Relaxed structures: P41212 MgAs4(101) on Pnma LaAsTe(100)

2 cells of MgAs4(101) on 4 of LaAsTe(100), with [010] along [001]; the film is strained by +0.0% and −4.1% in the plane and +1.9% along its normal. The learned potential PET-MAD placed the film on the substrate, for up to three pairs of terminations. DFT then relaxed up to 6 Å on each side of the interface, with the rest of the substrate held and the rest of the film rigid, and the same atoms of each slab alone.

The interface (208 As, 48 La, 40 Mg and 48 Te atoms), relaxed in r2SCAN+rVV10:
344
Lattice="0 10.3601 0 -16.7335 0 0 0 0 64" pbc="T T F"
La -15.694 6.822 7.107
La -11.511 6.822 7.107
La -7.327 6.822 7.107
La -3.144 6.822 7.107
Te -13.604 8.959 7.906
Te -9.421 8.959 7.906
Te -5.238 8.959 7.906
Te -1.054 8.959 7.906
As -13.605 4.862 8.205
As -9.422 4.862 8.205
As -5.239 4.862 8.205
As -1.055 4.862 8.205
Te -15.681 1.614 9.611
Te -11.498 1.614 9.611
Te -7.315 1.614 9.611
Te -3.131 1.614 9.611
As -15.693 5.607 9.632
As -11.509 5.607 9.632
As -7.326 5.607 9.632
As -3.143 5.607 9.632
La -15.699 8.918 10.604
La -11.516 8.918 10.604
La -7.332 8.918 10.604
La -3.149 8.918 10.604
La -13.592 3.507 11.018
La -9.408 3.507 11.018
La -5.225 3.507 11.018
La -1.042 3.507 11.018
Te -13.6 6.813 12
Te -9.417 6.813 12
Te -5.234 6.813 12
Te -1.05 6.813 12
As -13.612 0.432 12.105
As -9.428 0.432 12.105
As -5.245 0.432 12.105
As -1.062 0.432 12.105
Te -15.688 3.619 13.504
Te -11.504 3.619 13.504
Te -7.321 3.619 13.504
Te -3.138 3.619 13.504
As -15.688 9.961 13.473
As -11.504 9.961 13.473
As -7.321 9.961 13.473
As -3.138 9.961 13.473
La -15.688 6.795 14.539
La -11.504 6.795 14.539
La -7.321 6.795 14.539
La -3.138 6.795 14.539
La -13.596 1.615 14.96
La -9.413 1.615 14.96
La -5.229 1.615 14.96
La -1.046 1.615 14.96
As -13.596 4.78 16.026
As -9.413 4.78 16.026
As -5.229 4.78 16.026
As -1.046 4.78 16.026
Te -13.596 8.799 15.995
Te -9.413 8.799 15.995
Te -5.229 8.799 15.995
Te -1.046 8.799 15.995
As -15.688 5.58 17.422
As -11.504 5.58 17.422
As -7.321 5.58 17.422
As -3.138 5.58 17.422
Te -15.688 1.561 17.453
Te -11.504 1.561 17.453
Te -7.321 1.561 17.453
Te -3.138 1.561 17.453
La -15.688 8.745 18.488
La -11.504 8.745 18.488
La -7.321 8.745 18.488
La -3.138 8.745 18.488
La -13.596 3.565 18.909
La -9.413 3.565 18.909
La -5.229 3.565 18.909
La -1.046 3.565 18.909
Te -13.596 6.741 19.944
Te -9.413 6.741 19.944
Te -5.229 6.741 19.944
Te -1.046 6.741 19.944
As -13.596 0.4 19.975
As -9.413 0.4 19.975
As -5.229 0.4 19.975
As -1.046 0.4 19.975
Te -15.688 3.619 21.402
Te -11.504 3.619 21.402
Te -7.321 3.619 21.402
Te -3.138 3.619 21.402
As -15.688 9.961 21.371
As -11.504 9.961 21.371
As -7.321 9.961 21.371
As -3.138 9.961 21.371
La -15.688 6.795 22.437
La -11.504 6.795 22.437
La -7.321 6.795 22.437
La -3.138 6.795 22.437
La -13.596 1.615 22.858
La -9.413 1.615 22.858
La -5.229 1.615 22.858
La -1.046 1.615 22.858
As -13.596 4.78 23.924
As -9.413 4.78 23.924
As -5.229 4.78 23.924
As -1.046 4.78 23.924
Te -13.596 8.799 23.893
Te -9.413 8.799 23.893
Te -5.229 8.799 23.893
Te -1.046 8.799 23.893
Te -15.692 1.603 25.341
As -11.595 5.593 25.322
As -7.309 5.551 25.277
As -3.035 5.578 25.343
Te -11.498 1.593 25.383
Te -7.324 1.552 25.402
Te -3.153 1.581 25.385
As -15.711 5.636 25.42
La -7.303 8.607 26.276
La -11.542 8.671 26.394
La -3.086 8.682 26.383
La -15.687 8.762 26.373
La -13.62 3.628 26.817
La -5.221 3.624 26.838
La -1.026 3.599 26.849
La -9.409 3.683 26.814
As -9.671 0.486 27.645
As -4.994 0.447 27.74
Te -13.664 6.732 27.69
Te -0.983 6.702 27.665
As -0.998 0.454 27.833
As -13.658 0.458 27.891
Te -9.426 6.818 27.951
Te -5.108 6.75 28.013
As -7.376 10.055 28.821
Te -11.509 3.825 29.199
As -15.699 9.949 29.218
As -3.014 9.906 29.154
As -11.607 9.971 29.182
Te -7.284 3.491 29.411
Te -3.139 3.55 29.389
Te -15.659 3.824 29.405
Mg -7.255 7.451 29.603
La -9.548 1.587 30.435
La -0.838 1.678 30.637
La -13.557 1.815 30.602
La -5.179 1.274 30.725
Mg -4.636 5.402 30.877
As -7.528 9.847 31.202
As -7.123 6.039 31.815
As -13.666 5.701 31.879
As -14.379 9.602 32.024
Mg -9.061 8.002 32.11
As -2.853 6.906 32.201
As -11.749 7.542 32.424
As -11.189 2.935 32.547
As -2.924 1.572 32.711
Mg -9.044 4.556 32.685
As -4.497 8.52 32.968
As -15.658 0.99 33.138
As -15.623 6.519 33.106
As -4.488 3.343 33.168
As -13.153 3.923 33.606
As -0.262 4.49 33.588
As -6.234 1.733 33.767
As -0.604 9.651 33.76
As -6.334 7.098 33.884
As -13.126 8.869 33.945
As -10.323 1.161 33.955
As -10.571 6.247 34.146
As -2.173 5.948 34.345
As -7.905 8.913 34.324
As -7.637 3.522 34.558
As -2.39 0.629 34.823
As -12.183 0.333 35.234
As -3.739 4.296 35.238
As -3.921 9.152 35.243
As -12.385 5.361 35.405
Mg -14.451 1.857 35.492
Mg -14.481 7.082 35.537
As -9.445 2.54 35.795
As -16.624 3.443 35.799
As -9.552 7.814 35.758
As -16.657 8.611 35.875
Mg -6.192 0.007 35.988
Mg -6.184 5.166 36.073
Mg -2.281 2.571 36.825
Mg -2.275 7.637 36.759
As -8.568 0.683 37.034
As -8.612 5.95 36.979
As -15.768 0.033 37.243
As -15.768 5.213 37.243
Mg -10.861 4.51 37.393
Mg -10.861 9.69 37.393
As -4.646 1.442 37.654
As -13.04 2.947 37.659
As -4.646 6.622 37.654
As -13.04 8.127 37.659
As -6.189 3.196 38.284
As -6.189 8.377 38.284
As -0.785 1.062 38.568
As -0.785 6.242 38.568
As -14.811 3.813 39.037
As -2.234 4.381 39.036
As -14.811 8.993 39.037
As -2.234 9.562 39.036
As -12.19 1.211 39.115
As -8.035 1.793 39.109
As -12.19 6.391 39.115
As -8.035 6.973 39.109
As -9.509 3.647 39.576
As -9.509 8.827 39.576
As -4.081 0.61 39.851
As -4.081 5.79 39.851
As -13.975 0.371 40.494
As -5.612 4.031 40.478
As -13.975 5.551 40.494
As -5.612 9.211 40.478
Mg -16.151 1.926 40.751
Mg -16.151 7.106 40.751
As -11.242 2.612 40.91
As -11.242 7.792 40.91
As -1.647 3.371 41.165
As -1.647 8.551 41.165
Mg -7.962 5.074 41.294
Mg -7.962 10.254 41.294
Mg -4.038 2.49 42.048
Mg -4.038 7.67 42.048
As -10.344 0.768 42.188
As -10.344 5.948 42.188
As -0.776 0.033 42.451
As -0.776 5.213 42.451
Mg -12.603 4.51 42.601
Mg -12.603 9.69 42.601
As -6.388 1.442 42.862
As -14.782 2.947 42.867
As -6.388 6.622 42.862
As -14.782 8.127 42.867
As -7.931 3.196 43.492
As -7.931 8.377 43.492
As -2.526 1.062 43.776
As -2.526 6.242 43.776
As -16.553 3.813 44.245
As -3.976 4.381 44.244
As -16.553 8.993 44.245
As -3.976 9.562 44.244
As -13.932 1.211 44.324
As -9.776 1.793 44.317
As -13.932 6.391 44.324
As -9.776 6.973 44.317
As -11.25 3.647 44.784
As -11.25 8.827 44.784
As -5.823 0.61 45.059
As -5.823 5.79 45.059
As -15.717 0.371 45.702
As -7.354 4.031 45.686
As -15.717 5.551 45.702
As -7.354 9.211 45.686
Mg -1.159 1.926 45.959
Mg -1.159 7.106 45.959
As -12.983 2.612 46.118
As -12.983 7.792 46.118
As -3.388 3.371 46.373
As -3.388 8.551 46.373
Mg -9.704 5.074 46.502
Mg -9.704 10.254 46.502
Mg -5.779 2.49 47.256
Mg -5.779 7.67 47.256
As -12.085 0.768 47.396
As -12.085 5.948 47.396
As -2.517 0.033 47.659
As -2.517 5.213 47.659
Mg -14.344 4.51 47.809
Mg -14.344 9.69 47.809
As -8.129 1.442 48.071
As -16.523 2.947 48.075
As -8.129 6.622 48.071
As -16.523 8.127 48.075
As -9.672 3.196 48.7
As -9.672 8.377 48.7
As -4.268 1.062 48.984
As -4.268 6.242 48.984
As -15.673 1.211 49.531
As -11.518 1.793 49.525
As -1.561 3.813 49.453
As -5.717 4.381 49.452
As -15.673 6.391 49.531
As -11.518 6.973 49.525
As -1.561 8.993 49.453
As -5.717 9.562 49.452
As -12.992 3.647 49.992
As -12.992 8.827 49.992
As -7.564 0.61 50.267
As -7.564 5.79 50.267
As -0.725 0.371 50.91
As -9.095 4.031 50.894
As -0.725 5.551 50.91
As -9.095 9.211 50.894
Mg -2.9 1.926 51.167
Mg -2.9 7.106 51.167
As -14.725 2.612 51.326
As -14.725 7.792 51.326
As -5.13 3.371 51.581
As -5.13 8.551 51.581
Mg -11.477 5.046 51.768
Mg -11.477 10.226 51.768
Mg -7.551 2.517 52.44
Mg -7.551 7.697 52.44
As -13.861 0.796 52.661
As -13.861 5.976 52.661
As -4.21 0.038 52.773
As -4.21 5.218 52.773
Mg -16.131 4.564 53.102
Mg -16.131 9.744 53.102
As -9.888 1.437 53.265
As -1.517 2.934 53.253
As -9.888 6.617 53.265
As -1.517 8.114 53.253
As -6.019 1.031 53.978
As -11.438 3.185 53.979
As -6.019 6.211 53.978
As -11.438 8.365 53.979
As -3.288 3.856 54.593
As -3.288 9.036 54.593
As -7.238 4.259 54.712
As -7.238 9.439 54.712
As -0.717 1.232 54.85
As -13.295 1.792 54.799
As -0.717 6.412 54.85
As -13.295 6.973 54.799
As -9.204 0.441 55.363
As -14.788 3.673 55.39
As -9.204 5.622 55.363
As -14.788 8.853 55.39
Mg -4.685 1.949 56.008
Mg -4.685 7.129 56.008
As -2.482 0.272 56.206
As -10.876 4.08 56.173
As -2.482 5.452 56.206
As -10.876 9.261 56.173
As -16.589 2.732 56.519
As -16.589 7.912 56.519
Mg -8.714 2.64 56.732
Mg -8.714 7.82 56.732
As -6.419 3.725 56.956
As -6.419 8.905 56.956

The strained slab of P41212 MgAs4(101) alone (160 As and 40 Mg atoms), relaxed in r2SCAN+rVV10:
200
Lattice="0 10.3601 0 -16.7335 0 0 0 0 40.32" pbc="T T F"
As -7.146 1.032 7.391
Mg -6.308 8.961 7.439
As -7.06 6.416 7.49
As -13.056 6.348 7.593
Mg -4.798 5.205 7.754
As -14.271 9.538 7.995
As -11.093 3.197 8.055
As -2.702 6.67 8.294
Mg -8.893 4.687 8.466
As -11.195 8.06 8.509
As -15.071 7.226 8.55
Mg -9.114 10.075 8.579
As -1.998 2.085 8.746
As -4.32 8.294 9.045
As -4.29 3.035 9.115
As -12.98 4.338 9.137
As -15.634 0.854 9.16
As -6.248 1.532 9.618
As -0.56 4.061 9.615
As -10.47 1.607 9.773
As -6.346 6.968 9.802
As -0.472 9.532 9.822
As -12.874 9.038 9.945
As -10.313 6.405 10.043
As -7.452 3.552 10.332
As -2.22 5.689 10.471
As -7.688 8.878 10.467
As -2.091 0.689 10.791
As -12.206 5.457 11.145
As -12.127 0.591 11.177
As -3.905 4.126 11.235
As -3.8 9.344 11.162
Mg -14.307 7.166 11.348
Mg -14.471 1.822 11.454
As -9.317 2.734 11.628
As -9.43 7.841 11.771
As -16.665 3.308 11.888
As -16.563 8.51 11.923
Mg -6.208 5.095 12.087
Mg -6.17 10.3 12.071
Mg -2.251 7.695 12.746
Mg -2.305 2.571 12.848
As -8.59 0.803 12.9
As -8.593 5.942 12.963
As -15.745 0.047 13.178
As -15.745 5.228 13.178
Mg -10.839 4.525 13.327
Mg -10.839 9.705 13.327
As -4.623 1.457 13.589
As -13.017 2.961 13.594
As -4.623 6.637 13.589
As -13.017 8.142 13.594
As -6.167 3.211 14.218
As -6.167 8.391 14.218
As -0.762 1.077 14.503
As -0.762 6.257 14.503
As -12.168 1.226 15.05
As -8.012 1.808 15.043
As -14.788 3.828 14.972
As -2.211 4.396 14.97
As -12.168 6.405 15.05
As -8.012 6.988 15.043
As -14.788 9.008 14.972
As -2.211 9.576 14.97
As -9.486 3.661 15.51
As -9.486 8.841 15.51
As -4.059 0.625 15.785
As -4.059 5.805 15.785
As -13.952 0.386 16.428
As -5.589 4.046 16.412
As -13.952 5.566 16.428
As -5.589 9.226 16.412
Mg -16.128 1.94 16.686
Mg -16.128 7.12 16.686
As -11.219 2.626 16.844
As -11.219 7.806 16.844
As -1.624 3.385 17.099
As -1.624 8.566 17.099
Mg -7.939 5.089 17.229
Mg -7.939 10.269 17.229
Mg -4.015 2.504 17.983
Mg -4.015 7.684 17.983
As -10.321 0.782 18.122
As -10.321 5.962 18.122
As -0.753 0.047 18.386
As -0.753 5.228 18.386
Mg -12.58 4.525 18.535
Mg -12.58 9.705 18.535
As -6.365 1.457 18.797
As -14.759 2.961 18.802
As -6.365 6.637 18.797
As -14.759 8.142 18.802
As -7.908 3.211 19.426
As -7.908 8.391 19.426
As -2.503 1.077 19.711
As -2.503 6.257 19.711
As -16.53 3.828 20.179
As -3.953 4.396 20.178
As -16.53 9.008 20.179
As -3.953 9.576 20.178
As -13.909 1.226 20.258
As -9.753 1.808 20.251
As -13.909 6.405 20.258
As -9.753 6.988 20.251
As -11.227 3.661 20.718
As -11.227 8.841 20.718
As -5.8 0.625 20.993
As -5.8 5.805 20.993
As -15.694 0.386 21.637
As -7.331 4.046 21.62
As -15.694 5.566 21.637
As -7.331 9.226 21.62
Mg -1.136 1.94 21.893
Mg -1.136 7.12 21.893
As -12.96 2.626 22.052
As -12.96 7.806 22.052
As -3.365 3.385 22.307
As -3.365 8.566 22.307
Mg -9.681 5.089 22.436
Mg -9.681 10.269 22.436
Mg -5.757 2.504 23.191
Mg -5.757 7.684 23.191
As -12.062 0.782 23.331
As -12.062 5.962 23.331
As -2.494 0.047 23.593
As -2.494 5.228 23.593
Mg -14.321 4.525 23.743
Mg -14.321 9.705 23.743
As -8.106 1.457 24.005
As -16.5 2.961 24.01
As -8.106 6.637 24.005
As -16.5 8.142 24.01
As -9.649 3.211 24.634
As -9.649 8.391 24.634
As -4.245 1.077 24.919
As -4.245 6.257 24.919
As -1.538 3.828 25.387
As -5.694 4.396 25.386
As -1.538 9.008 25.387
As -5.694 9.576 25.386
As -15.65 1.226 25.466
As -11.495 1.808 25.459
As -15.65 6.405 25.466
As -11.495 6.988 25.459
As -12.969 3.661 25.926
As -12.969 8.841 25.926
As -7.541 0.625 26.201
As -7.541 5.805 26.201
As -0.702 0.386 26.844
As -9.072 4.046 26.828
As -0.702 5.566 26.844
As -9.072 9.226 26.828
Mg -2.877 1.94 27.101
Mg -2.877 7.12 27.101
As -14.702 2.626 27.26
As -14.702 7.806 27.26
As -5.107 3.385 27.515
As -5.107 8.566 27.515
Mg -11.454 5.06 27.702
Mg -11.454 10.24 27.702
Mg -7.528 2.532 28.375
Mg -7.528 7.712 28.375
As -13.839 0.811 28.595
As -13.839 5.991 28.595
As -4.187 0.053 28.707
As -4.187 5.233 28.707
Mg -16.108 4.578 29.037
Mg -16.108 9.758 29.037
As -9.865 1.452 29.199
As -1.494 2.949 29.188
As -9.865 6.632 29.199
As -1.494 8.129 29.188
As -5.996 1.046 29.913
As -11.415 3.2 29.913
As -5.996 6.226 29.913
As -11.415 8.38 29.913
As -3.265 3.87 30.527
As -3.265 9.05 30.527
As -7.215 4.274 30.646
As -7.215 9.454 30.646
As -13.272 1.807 30.733
As -13.272 6.987 30.733
As -0.694 1.246 30.784
As -0.694 6.426 30.784
As -9.181 0.456 31.297
As -14.765 3.688 31.324
As -9.181 5.636 31.297
As -14.765 8.868 31.324
Mg -4.662 1.964 31.942
Mg -4.662 7.144 31.942
As -2.46 0.287 32.14
As -10.854 4.095 32.107
As -2.46 5.467 32.14
As -10.854 9.275 32.107
As -16.566 2.747 32.453
As -16.566 7.927 32.453
Mg -8.691 2.654 32.666
Mg -8.691 7.834 32.666
As -6.396 3.739 32.89
As -6.396 8.919 32.89

The interface (208 As, 48 La, 40 Mg and 48 Te atoms), relaxed in r2SCAN+rVV10:
344
Lattice="0 10.3601 0 -16.7335 0 0 0 0 64" pbc="T T F"
La -15.694 6.822 7.078
La -11.511 6.822 7.078
La -7.327 6.822 7.078
La -3.144 6.822 7.078
Te -13.604 8.959 7.877
Te -9.421 8.959 7.877
Te -5.238 8.959 7.877
Te -1.054 8.959 7.877
As -13.605 4.862 8.176
As -9.422 4.862 8.176
As -5.239 4.862 8.176
As -1.055 4.862 8.176
Te -15.681 1.614 9.582
Te -11.498 1.614 9.582
Te -7.315 1.614 9.582
Te -3.131 1.614 9.582
As -15.693 5.607 9.604
As -11.509 5.607 9.604
As -7.326 5.607 9.604
As -3.143 5.607 9.604
La -15.699 8.918 10.576
La -11.516 8.918 10.576
La -7.332 8.918 10.576
La -3.149 8.918 10.576
La -13.592 3.507 10.989
La -9.408 3.507 10.989
La -5.225 3.507 10.989
La -1.042 3.507 10.989
Te -13.6 6.813 11.971
Te -9.417 6.813 11.971
Te -5.234 6.813 11.971
Te -1.05 6.813 11.971
As -13.612 0.432 12.076
As -9.428 0.432 12.076
As -5.245 0.432 12.076
As -1.062 0.432 12.076
As -15.688 9.961 13.444
As -11.504 9.961 13.444
As -7.321 9.961 13.444
As -3.138 9.961 13.444
Te -15.688 3.619 13.476
Te -11.504 3.619 13.476
Te -7.321 3.619 13.476
Te -3.138 3.619 13.476
La -15.688 6.795 14.51
La -11.504 6.795 14.51
La -7.321 6.795 14.51
La -3.138 6.795 14.51
La -13.596 1.615 14.931
La -9.413 1.615 14.931
La -5.229 1.615 14.931
La -1.046 1.615 14.931
As -13.596 4.78 15.998
As -9.413 4.78 15.998
As -5.229 4.78 15.998
As -1.046 4.78 15.998
Te -13.596 8.799 15.966
Te -9.413 8.799 15.966
Te -5.229 8.799 15.966
Te -1.046 8.799 15.966
Te -15.688 1.561 17.425
Te -11.504 1.561 17.425
Te -7.321 1.561 17.425
Te -3.138 1.561 17.425
As -15.688 5.58 17.393
As -11.504 5.58 17.393
As -7.321 5.58 17.393
As -3.138 5.58 17.393
La -15.688 8.745 18.459
La -11.504 8.745 18.459
La -7.321 8.745 18.459
La -3.138 8.745 18.459
La -13.596 3.565 18.881
La -9.413 3.565 18.881
La -5.229 3.565 18.881
La -1.046 3.565 18.881
As -13.596 0.4 19.947
As -9.413 0.4 19.947
As -5.229 0.4 19.947
As -1.046 0.4 19.947
Te -13.596 6.741 19.915
Te -9.413 6.741 19.915
Te -5.229 6.741 19.915
Te -1.046 6.741 19.915
As -15.688 9.961 21.343
As -11.504 9.961 21.343
As -7.321 9.961 21.343
As -3.138 9.961 21.343
Te -15.688 3.619 21.374
Te -11.504 3.619 21.374
Te -7.321 3.619 21.374
Te -3.138 3.619 21.374
La -15.688 6.795 22.409
La -11.504 6.795 22.409
La -7.321 6.795 22.409
La -3.138 6.795 22.409
La -13.596 1.615 22.83
La -9.413 1.615 22.83
La -5.229 1.615 22.83
La -1.046 1.615 22.83
As -13.596 4.78 23.896
As -9.413 4.78 23.896
As -5.229 4.78 23.896
As -1.046 4.78 23.896
Te -13.596 8.799 23.864
Te -9.413 8.799 23.864
Te -5.229 8.799 23.864
Te -1.046 8.799 23.864
Te -15.787 1.601 25.339
Te -11.488 1.588 25.346
As -7.312 5.55 25.264
As -15.683 5.605 25.276
As -11.459 5.622 25.335
As -3.155 5.594 25.283
Te -3.166 1.59 25.391
Te -7.299 1.557 25.492
La -11.457 8.726 26.296
La -7.22 8.476 26.389
La -3.144 8.64 26.434
La -15.728 8.697 26.356
La -13.64 3.636 26.676
La -9.357 3.701 26.761
La -1.094 3.716 26.796
La -5.211 3.693 26.903
As -8.853 0.45 27.419
As -13.821 0.533 27.634
Te -13.57 6.771 27.672
As -1.145 0.489 27.832
Te -9.466 6.763 27.756
As -5.065 0.407 27.887
Te -0.999 6.796 27.967
Te -5.242 6.759 28.304
As -11.772 10.251 28.903
Te -11.489 3.605 28.981
As -7.156 9.89 29.027
As -15.774 10.092 29.115
Te -15.689 3.843 29.242
As -3.071 9.968 29.32
Te -7.271 3.437 29.442
Te -3.332 3.819 29.577
Mg -2.931 7.05 29.983
La -9.504 1.387 30.314
Mg -14.183 6.014 30.356
La -13.589 1.783 30.457
La -1.102 1.923 30.589
As -12.721 9.023 30.7
La -5.183 1.337 30.931
As -11.711 5.65 31.043
Mg -5.749 5.146 31.162
Mg -15.266 9.308 31.595
As -10.493 8.517 31.773
As -10.53 3.766 32.07
As -7.978 6.227 32.112
As -15.988 6.825 32.132
As -7.666 0.223 32.398
As -0.89 5.045 32.527
As -15.694 1.454 32.611
As -2.791 6.58 32.821
As -0.838 10.28 32.949
As -12.074 2.231 33.163
As -11.806 7.111 33.222
As -2.685 1.533 33.342
As -4.326 4.763 33.527
As -13.691 4.007 33.625
As -4.22 10.018 33.627
As -6.757 2.031 33.72
As -6.773 7.544 33.728
As -13.572 8.792 33.676
As -9.559 9.938 33.691
As -9.251 4.937 33.762
As -15.487 7.444 34.425
As -15.451 2.644 34.67
As -0.397 4.412 34.846
As -8.525 2.985 35.008
As -8.633 8.198 35.13
As -0.306 9.267 35.08
As -5.878 5.774 35.219
Mg -2.744 8.188 35.231
Mg -10.743 1.397 35.337
As -5.744 0.548 35.38
Mg -10.687 6.524 35.468
Mg -2.633 3.178 35.584
As -13.018 10.136 35.626
As -13.007 5.037 35.733
Mg -15.417 0.615 36.643
As -4.928 7.543 36.632
As -4.928 2.416 36.686
Mg -15.432 5.796 36.658
As -12.101 3.183 36.986
As -12.101 8.363 36.986
Mg -7.194 3.886 37.135
Mg -7.194 9.066 37.135
As -9.373 0.269 37.402
As -0.979 1.774 37.397
As -9.373 5.449 37.402
As -0.979 6.954 37.397
As -2.522 0.019 38.027
As -2.522 5.199 38.027
As -13.851 2.154 38.311
As -13.851 7.334 38.311
As -15.301 4.014 38.779
As -11.144 4.583 38.78
As -15.301 9.194 38.779
As -11.144 9.763 38.78
As -4.368 1.422 38.852
As -8.523 2.005 38.858
As -4.368 6.602 38.852
As -8.523 7.185 38.858
As -5.842 4.749 39.319
As -5.842 9.929 39.319
As -0.414 2.605 39.594
As -0.414 7.785 39.594
As -10.308 2.845 40.237
As -1.945 4.364 40.221
As -10.308 8.025 40.237
As -1.945 9.544 40.221
Mg -12.484 1.29 40.494
Mg -12.484 6.47 40.494
As -7.575 0.604 40.653
As -7.575 5.784 40.653
As -14.713 5.025 40.907
As -14.713 10.205 40.907
Mg -4.295 3.322 41.037
Mg -4.295 8.502 41.037
Mg -0.371 0.726 41.791
Mg -0.371 5.906 41.791
As -6.677 2.448 41.931
As -6.677 7.628 41.931
As -13.842 3.183 42.194
As -13.842 8.363 42.194
Mg -8.936 3.886 42.343
Mg -8.936 9.066 42.343
As -11.114 0.269 42.61
As -2.72 1.774 42.605
As -11.114 5.449 42.61
As -2.72 6.954 42.605
As -4.264 0.019 43.235
As -4.264 5.199 43.235
As -15.593 2.154 43.519
As -15.593 7.334 43.519
As -0.309 4.014 43.986
As -12.886 4.583 43.988
As -0.309 9.194 43.986
As -12.886 9.763 43.988
As -6.109 1.422 44.06
As -10.265 2.005 44.066
As -6.109 6.602 44.06
As -10.265 7.185 44.066
As -7.583 4.749 44.526
As -7.583 9.929 44.526
As -2.156 2.605 44.802
As -2.156 7.785 44.802
As -12.05 2.845 45.445
As -3.687 4.364 45.429
As -12.05 8.025 45.445
As -3.687 9.544 45.429
Mg -14.225 1.29 45.702
Mg -14.225 6.47 45.702
As -9.316 0.604 45.861
As -9.316 5.784 45.861
As -16.455 5.025 46.115
As -16.455 10.205 46.115
Mg -6.037 3.322 46.245
Mg -6.037 8.502 46.245
Mg -2.112 0.726 46.999
Mg -2.112 5.906 46.999
As -8.418 2.448 47.139
As -8.418 7.628 47.139
As -15.584 3.183 47.402
As -15.584 8.363 47.402
Mg -10.677 3.886 47.551
Mg -10.677 9.066 47.551
As -12.856 0.269 47.818
As -4.462 1.774 47.813
As -12.856 5.449 47.818
As -4.462 6.954 47.813
As -6.005 0.019 48.443
As -6.005 5.199 48.443
As -0.601 2.154 48.727
As -0.601 7.334 48.727
As -2.05 4.014 49.194
As -14.627 4.583 49.196
As -2.05 9.194 49.194
As -14.627 9.763 49.196
As -7.851 1.422 49.268
As -12.006 2.005 49.274
As -7.851 6.602 49.268
As -12.006 7.185 49.274
As -9.325 4.749 49.734
As -9.325 9.929 49.734
As -3.897 2.605 50.01
As -3.897 7.785 50.01
As -5.428 4.364 50.636
As -5.428 9.544 50.636
As -13.791 2.845 50.653
As -13.791 8.025 50.653
Mg -15.967 1.29 50.91
Mg -15.967 6.47 50.91
As -11.057 0.604 51.069
As -11.057 5.784 51.069
As -1.463 5.025 51.323
As -1.463 10.205 51.323
Mg -7.753 3.268 51.461
Mg -7.753 8.448 51.461
Mg -3.919 0.605 52.264
Mg -3.919 5.785 52.264
As -10.176 2.391 52.446
As -10.176 7.571 52.446
As -0.585 3.168 52.521
As -0.585 8.348 52.521
Mg -12.492 3.905 52.716
Mg -12.492 9.086 52.716
As -14.59 0.368 53.074
As -6.159 1.815 53.085
As -14.59 5.548 53.074
As -6.159 6.995 53.085
As -7.542 5.069 53.632
As -7.542 10.249 53.632
As -2.495 2.311 53.722
As -2.495 7.491 53.722
As -16.387 4.552 54.322
As -16.387 9.732 54.322
As -9.461 1.125 54.412
As -9.461 6.306 54.412
As -13.844 2.215 54.476
As -3.654 4.239 54.528
As -13.844 7.395 54.476
As -3.654 9.419 54.528
As -11.391 4.881 55.006
As -11.391 10.061 55.006
As -5.384 2.707 55.269
As -5.384 7.887 55.269
Mg -0.779 1.472 55.36
Mg -0.779 6.652 55.36
As -6.914 4.513 55.914
As -6.914 9.693 55.914
As -15.526 3.062 56.009
As -15.526 8.242 56.009
Mg -8.952 2.979 56.165
Mg -8.952 8.159 56.165
As -12.568 1.359 56.387
As -12.568 6.539 56.387
As -11.319 3.381 57.015
As -11.319 8.562 57.015
